Relaxed structures: Pm-3m ErMg(110) on Fm-3m Cu(110)

4 cells of ErMg(110) on 9 of Cu(110), with [001] along [1-1-4]; the film is strained by +1.0% and +1.0% in the plane and −0.3% along its normal. The learned potential PET-MAD placed the film on the substrate, for up to three pairs of terminations. DFT then relaxed up to 6 Å on each side of the interface, with the rest of the substrate held and the rest of the film rigid, and the same atoms of each slab alone.

The interface (90 Cu, 20 Er and 20 Mg atoms), relaxed in r2SCAN+rVV10:
130
Lattice="2.5239 7.1388 0 -10.0957 3.5694 0 0 0 38.4" pbc="T T F"
Cu -3.782 1.783 7.234
Cu -1.258 1.783 7.234
Cu -8.83 5.352 7.234
Cu -6.306 5.352 7.234
Cu -3.782 5.352 7.234
Cu -1.258 5.352 7.234
Cu 1.266 5.352 7.234
Cu -6.306 8.921 7.234
Cu -3.782 8.921 7.234
Cu -10.092 3.568 8.369
Cu -7.568 3.568 8.369
Cu -5.044 3.568 8.369
Cu -2.52 3.568 8.369
Cu 0.004 3.568 8.369
Cu -7.568 7.137 8.369
Cu -5.044 7.137 8.369
Cu -2.52 7.137 8.369
Cu 0.004 7.137 8.369
Cu -3.781 1.785 9.667
Cu -1.257 1.785 9.667
Cu -8.829 5.354 9.667
Cu -6.305 5.354 9.667
Cu -3.781 5.354 9.667
Cu -1.257 5.354 9.667
Cu 1.267 5.354 9.667
Cu -6.305 8.924 9.667
Cu -3.781 8.924 9.667
Cu -10.094 3.569 10.902
Cu -7.57 3.569 10.902
Cu -5.046 3.569 10.902
Cu -2.523 3.569 10.902
Cu 0.001 3.569 10.902
Cu -7.57 7.139 10.902
Cu -5.046 7.139 10.902
Cu -2.523 7.139 10.902
Cu 0.001 7.139 10.902
Cu -3.786 1.785 12.14
Cu -1.262 1.785 12.14
Cu -8.834 5.354 12.14
Cu -6.31 5.354 12.14
Cu -3.786 5.354 12.14
Cu -1.262 5.354 12.14
Cu 1.262 5.354 12.14
Cu -6.31 8.924 12.14
Cu -3.786 8.923 12.14
Cu -7.576 3.566 13.393
Cu -5.046 3.574 13.394
Cu -2.529 3.583 13.413
Cu -0.006 3.572 13.403
Cu -7.574 7.14 13.404
Cu -5.049 7.138 13.415
Cu -2.524 7.137 13.404
Cu 0.005 7.136 13.403
Cu -7.568 10.695 13.413
Cu -3.775 1.786 14.651
Cu -1.264 1.785 14.677
Cu 1.257 5.341 14.674
Cu -8.849 5.353 14.652
Cu -6.311 5.356 14.659
Cu -3.794 5.376 14.697
Cu -1.259 5.367 14.674
Cu -6.305 8.901 14.697
Cu -3.789 8.921 14.656
Cu -7.599 3.57 15.879
Cu -5.025 3.571 15.88
Cu -2.498 3.627 15.916
Cu -0.012 3.566 15.913
Cu -7.578 7.113 15.911
Cu 0.009 7.142 15.913
Cu 2.495 7.082 15.918
Cu -2.523 7.164 15.913
Cu -5.052 7.136 15.977
Cu -3.7 1.904 17.14
Cu -8.919 5.232 17.148
Cu -6.232 5.276 17.142
Cu -3.872 8.998 17.13
Cu -1.263 1.783 17.219
Cu 1.24 5.284 17.228
Cu -1.248 5.428 17.228
Cu -3.736 5.41 17.322
Cu -6.369 8.867 17.315
Cu -7.58 6.753 18.33
Cu -2.523 7.541 18.335
Cu -5.029 3.528 18.393
Cu 0.095 3.504 18.393
Cu -7.597 3.592 18.394
Cu -2.366 3.67 18.42
Cu 2.363 7.038 18.425
Cu -0.103 7.204 18.397
Cu -5.049 7.144 18.538
Mg -5.891 5.253 20.176
Mg -4.184 9.024 20.185
Er -2.711 5.924 20.262
Er -7.358 8.354 20.266
Er -3.574 2.303 20.351
Er -9.027 4.833 20.351
Mg 0.653 6.928 20.749
Mg -0.632 3.778 20.752
Er -5.042 7.139 22.944
Er -6.306 3.575 23.004
Mg -8.176 6.324 23.044
Mg -1.911 7.962 23.044
Mg -3.149 4.417 23.064
Mg -6.937 9.862 23.067
Er -1.256 1.786 23.22
Er 0.002 5.358 23.295
Er -3.781 2.68 25.755
Mg -0.626 3.572 25.755
Er -8.829 4.464 25.755
Mg -5.674 5.357 25.755
Er -2.519 6.249 25.755
Mg 0.636 7.141 25.755
Er -7.567 8.034 25.755
Mg -4.412 8.926 25.755
Mg -3.143 4.463 28.391
Mg -8.191 6.248 28.391
Mg -1.881 8.033 28.391
Mg -6.929 9.817 28.391
Er -1.253 1.786 28.48
Er -6.301 3.57 28.48
Er 0.009 5.355 28.48
Er -5.039 7.14 28.48
Er -3.776 2.679 30.994
Er -8.824 4.464 30.994
Er -2.514 6.248 30.994
Er -7.562 8.033 30.994
Mg -0.619 3.573 31.158
Mg -5.667 5.357 31.158
Mg 0.643 7.142 31.158
Mg -4.405 8.927 31.158

The strained slab of Pm-3m ErMg(110) alone (20 Er and 20 Mg atoms), relaxed in r2SCAN+rVV10:
40
Lattice="2.5239 7.1388 0 -10.0957 3.5694 0 0 0 24" pbc="T T F"
Mg -0.629 3.57 6.559
Mg -5.677 5.354 6.559
Mg 0.633 7.139 6.559
Mg -4.415 8.924 6.559
Er -3.784 2.677 6.899
Er -8.832 4.462 6.899
Er -2.522 6.246 6.899
Er -7.57 8.031 6.899
Er -1.26 1.785 9.238
Er -6.308 3.569 9.238
Er 0.002 5.354 9.238
Er -5.046 7.139 9.238
Mg -3.153 4.462 9.444
Mg -8.201 6.246 9.444
Mg -1.891 8.031 9.444
Mg -6.939 9.816 9.444
Er -3.787 2.678 12.003
Mg -0.632 3.57 12.003
Er -8.835 4.463 12.003
Mg -5.68 5.355 12.003
Er -2.525 6.247 12.003
Mg 0.63 7.14 12.003
Er -7.573 8.032 12.003
Mg -4.418 8.924 12.003
Mg -3.149 4.462 14.639
Mg -8.197 6.246 14.639
Mg -1.887 8.031 14.639
Mg -6.935 9.816 14.639
Er -1.259 1.784 14.728
Er -6.307 3.569 14.728
Er 0.003 5.354 14.728
Er -5.045 7.138 14.728
Er -3.782 2.677 17.243
Er -8.83 4.462 17.243
Er -2.52 6.247 17.243
Er -7.568 8.031 17.243
Mg -0.625 3.571 17.406
Mg -5.673 5.356 17.406
Mg 0.637 7.141 17.406
Mg -4.411 8.925 17.406
